Relaxed point defects in Be2Ge2AsP3 (C2)

Each is one defect in a periodic cell, named by the atoms that it adds and removes. Nearby atoms may have rearranged, and its site needn't be the most stable one. Unless it was free, the lattice is the bulk crystal's, which may come from another functional.

One interstitial Cd atom (As6Be12CdGe12P18, charge +2), loosely relaxed in r2SCAN:
49
Lattice="3.5369 -7.8521 4.6885 3.5369 7.8521 4.6885 -4.6647 0 9.3875" pbc="T T T"
P 1.148 -3.865 3.624
P 1.124 1.373 3.61
Be -0.526 0.051 4.039
As 3.435 3.863 4.736
Be 1.762 -2.619 5.286
Be 1.665 2.62 5.291
P 0.211 -1.158 5.68
Ge 4.102 -5.175 6.462
Ge 4.09 0.119 6.451
Ge 4.138 5.342 6.496
P 2.369 -3.742 7.018
P 2.369 1.552 7.017
P 2.369 6.746 7.019
Ge 0.601 5.339 7.539
Ge 0.64 -5.176 7.576
Ge 0.652 0.115 7.582
P -1.228 1.326 8.229
P -1.13 -3.842 8.306
P 4.523 -1.152 8.356
Be 3.076 2.619 8.747
Be 2.973 -2.618 8.752
Be -2.868 0.013 8.77
As 1.188 -1.433 9.345
As 1.308 3.86 9.298
As 1.203 -6.659 9.369
Be -0.607 2.496 9.852
Be -0.618 -2.579 10.012
Be 5.266 0.053 10.001
P 3.592 -3.865 10.41
P -2.275 -1.264 10.42
P 3.616 1.373 10.427
Ge 1.782 -5.13 11.124
Ge 1.869 0.016 11.13
Ge 1.985 5.466 11.103
P 0.037 -3.725 11.712
P 0.04 1.31 11.708
Cd 0.023 3.83 11.704
P 0.036 6.766 11.712
Ge -1.706 -5.132 12.298
Ge -1.791 0.022 12.291
Ge -1.912 5.477 12.328
P 2.351 -1.264 13.004
Be 0.691 -2.576 13.413
Be 0.703 2.514 13.563
As -1.126 -6.658 14.055
As -1.117 -1.429 14.075
Be 2.942 0.014 14.656
P 1.201 -3.835 15.119
P 1.301 1.331 15.187

One interstitial Cd atom (As6Be12CdGe12P18), loosely relaxed in r2SCAN:
49
Lattice="3.5369 -7.8521 4.6885 3.5369 7.8521 4.6885 -4.6647 0 9.3875" pbc="T T T"
P 1.228 -3.883 3.622
P 1.225 1.248 3.755
Be -0.519 -0.068 4.133
Be 1.769 -2.642 5.327
Be 1.757 2.624 5.34
P 0.11 3.949 5.749
P 0.124 -1.281 5.792
Ge 4.186 0.067 6.482
Ge 4.197 5.275 6.463
Ge 2.753 -6.219 6.914
P 2.447 1.496 7.046
P 2.408 6.65 7.035
P 2.314 -3.806 7.053
Ge 0.676 0.091 7.599
Ge 0.638 5.266 7.606
Ge 0.434 -5.047 7.682
P 4.672 -1.318 8.294
P -1.101 1.399 8.356
Be 3.037 -2.679 8.741
Be 3.164 2.627 8.741
Be -2.703 0.019 8.783
As 1.189 -6.632 9.417
As 1.26 -1.44 9.358
As 1.409 3.796 9.368
Be -0.567 -2.582 10.022
Be 5.267 -0.066 9.96
Be -0.396 2.679 9.982
P -1.741 4.339 10.271
P -2.205 -1.254 10.469
P 3.623 1.404 10.459
Cd -3.185 2.631 10.947
Ge 1.85 0.094 11.117
Ge 1.845 -5.151 11.194
Ge 1.83 5.332 11.184
P 0.106 -3.722 11.735
P 0.065 1.469 11.729
P 0.15 6.818 11.752
Ge -1.65 -5.146 12.257
Ge -1.603 5.406 12.289
Ge -1.658 0.008 12.358
P 2.405 -1.201 12.962
P 2.199 4.041 13.096
Be 0.776 -2.519 13.401
Be 0.641 2.61 13.468
As -1.079 -6.757 13.928
As -1.051 -1.49 14.129
As -1.134 3.813 14.053
Be 2.948 0.015 14.696
P 1.308 1.362 15.116

One interstitial Cd atom (As16Be32CdGe32P48, charge +1, atomic moments summing to 0.5 μB), relaxed in r2SCAN:
129
Lattice="4.6647 10.4694 -9.3875 -4.6647 10.4694 9.3875 9.4062 10.4694 4.6832" pbc="T T T"
P 5.777 11.801 -5.748
Be 4.121 10.458 -5.304
As 8.087 14.319 -4.632
Be 6.329 13.063 -4.064
Be 12.242 20.922 -4.101
P 4.719 9.185 -3.636
P 4.703 14.422 -3.632
P 10.593 17.047 -3.645
Ge 2.91 7.907 -2.908
Ge 2.915 13.127 -2.896
Ge 8.789 15.8 -2.87
P 12.892 19.794 -2.362
P 7.011 11.943 -2.34
P 1.169 14.556 -2.349
P 7.012 17.194 -2.34
Ge 5.26 10.511 -1.786
Ge 5.26 15.756 -1.789
Ge 11.136 18.377 -1.796
P 3.457 6.579 -1.058
P 3.458 11.795 -1.051
P 9.321 14.432 -1.054
P 3.457 17.044 -1.062
P 9.329 19.654 -1.065
Be 1.796 5.255 -0.628
Be 1.806 10.454 -0.6
Be 7.663 13.09 -0.613
Be 1.803 15.702 -0.615
Be 7.672 18.321 -0.612
Be 7.722 23.533 -0.64
As -0.011 6.407 0.02
As 5.859 9.014 0.006
As 0.001 11.634 0.011
As 5.855 14.259 -0.001
As 11.728 16.874 -0.011
As 5.855 19.479 -0.019
As 11.727 22.106 -0.01
Be 4.048 7.84 0.619
Be 4.048 13.082 0.609
Be 9.914 15.714 0.607
Be 4.046 18.314 0.609
Be 9.928 20.928 0.601
Be 9.98 26.158 0.586
P 2.375 19.642 1.043
P 8.272 22.271 1.045
P 2.313 3.977 1.065
P 2.389 9.176 1.073
P 8.256 11.812 1.05
P 2.392 14.424 1.051
P 8.253 17.042 1.057
Ge 0.541 2.647 1.793
Ge 0.538 7.949 1.793
Ge 6.451 10.527 1.783
Ge 0.591 13.146 1.792
Ge 6.45 15.757 1.789
Ge 0.572 18.364 1.784
Ge 6.514 20.93 1.771
P 4.691 6.681 2.343
P 4.693 11.946 2.344
P 10.553 14.572 2.339
P 4.692 17.179 2.342
P 10.563 19.795 2.343
P 4.693 22.253 2.342
Cd 4.695 24.843 2.341
Ge 2.935 10.526 2.903
Ge 8.795 13.146 2.893
Ge 2.934 15.757 2.896
Ge 8.815 18.363 2.901
Ge 2.871 20.931 2.914
Ge 8.841 23.586 2.891
Ge 2.683 5.492 2.971
P 6.994 9.174 3.611
P 1.129 11.811 3.634
P 6.994 14.425 3.634
P 1.132 17.044 3.63
P 7.011 19.64 3.642
P 7.071 24.916 3.622
P 0.898 6.699 3.732
Be -0.595 5.223 4.101
Be 5.337 7.839 4.066
Be -0.535 10.489 4.081
Be 5.337 13.084 4.078
Be -0.529 15.714 4.077
Be 5.339 18.313 4.075
Be 5.353 23.465 4.185
As 3.527 9.014 4.68
As 9.382 11.633 4.674
As 3.528 14.26 4.686
As 3.529 19.479 4.704
As 9.396 27.346 4.664
Be 1.699 7.901 5.341
Be 1.722 13.09 5.297
Be 7.582 15.703 5.299
Be 1.713 18.322 5.299
Be 7.589 20.947 5.29
Be 7.591 26.193 5.313
P 5.926 11.794 5.736
P 0.064 14.433 5.739
P 5.927 17.043 5.747
P 0.053 9.22 5.757
P 5.937 22.262 5.795
Ge -1.741 7.922 6.488
Ge 4.125 10.51 6.471
Ge -1.755 13.171 6.465
Ge 4.124 15.756 6.474
Ge 4.103 21 6.481
P -3.481 9.366 7.045
P 2.375 11.944 7.024
P 8.214 14.557 7.033
P 2.375 17.195 7.027
P 8.2 19.833 7.029
P 8.238 25.04 7.03
Ge 0.618 10.532 7.59
Ge 6.47 13.127 7.581
Ge 0.595 15.8 7.556
Ge 6.461 18.388 7.585
Ge 6.475 23.638 7.609
P -1.217 11.793 8.276
P 4.682 14.422 8.318
P 4.667 19.689 8.316
Be 3.024 18.371 8.733
Be -2.868 10.479 8.783
As 1.301 14.319 9.316
As 7.065 16.898 9.379
As 7.063 22.126 9.379
Be -0.629 12.993 9.887
Be 5.254 20.958 9.992
P 3.826 17.169 10.34
Ge 2.037 15.965 11.102
Ge 4.183 18.419 12.279
